Orthorhombic CuAgZnBr4 from first principles

CuAgZnBr4 was built from Cu2ZnBr4 (P-42m; itself a constructed crystal) by replacing 50% of the Cu by Ag in an ordered pattern.

GPAW relaxed the cell in PBEsol, with GPAW's PBE PAW data sets, plane waves to 550 eV, Gaussian smearing of 0.02 eV. A copy was also relaxed with the hybrid HSE06 (VASP) and BLYP+U (VASP; U = 5.2 eV on Cu d, U = 7.5 eV on Zn d).

Computing times, on virtual CPUs of a shared Intel Xeon server
Method | k-points | One run
PBEsol (GPAW) | 5×5×5 | 3 min on 2 CPUs
BLYP+U (VASP) | 5×5×5 | not given
r2SCAN (GPAW) | 5×5×5 | 3 min on 4 CPUs
HLE17 (VASP) | 5×5×5 | not given
DSH (VASP) | 3×3×3 | not given
HSE06 (VASP) | 3×3×3 | not given
One run is the wall time to compute the 7-atom cell from scratch, at fixed geometry with those k-points, plus any analysis of its bands, orbitals and charges, which differs between methods. One run of DSH (VASP) leaves out the run for its permittivity. Semilocal runs correct the energies, forces and stresses of HSE06 (VASP) for a coarse k-mesh, and a single run's time leaves them out.

The formation energy's elemental references include the Br2 molecule. The HSE06 k-mesh is coarse, which can put its gap about 0.05 eV off.

Property | Method and value
Band gap (eV) | PBEsol gives 1.16, HSE06 gives 2.81, BLYP+U gives 1.93
Formation energy (eV/atom) | PBEsol gives −0.635, HSE06 gives −0.787
Volume per atom (Å³) | PBEsol gives 27.00, HSE06 gives 29.23, BLYP+U gives 31.76
Bulk modulus (GPa) | PBEsol gives 22
Harmonic-mean electron mass (m_e) | PBEsol gives 0.241, HSE06 gives 0.293, BLYP+U gives 0.295

In PBEsol the gap is direct; the valence edge is mainly Cu d and Br p. The tight-binding model GFN1-xTB disagrees on the harmonic-mean electron mass, giving 0.632 m_e. The hybrid DSH in the program VASP disagrees on the band gap, giving 4.14 eV.

At 0 K, PBEsol finds no imaginary vibration at the zone centre. Its PBEsol energy of mixing from Cu2ZnBr4 and Ag2ZnBr4 in the P-42m structure is +3 meV/atom.

The crystal is orthorhombic, P222 (No. 16), with a = 5.477 Å, b = 5.660 Å, c = 6.098 Å. Its sites are Ag 1c (0, 1/2, 0); Cu 1d (0, 0, 1/2); Zn 1h (1/2, 1/2, 1/2); Br 4u (0.266, 0.236, 0.268).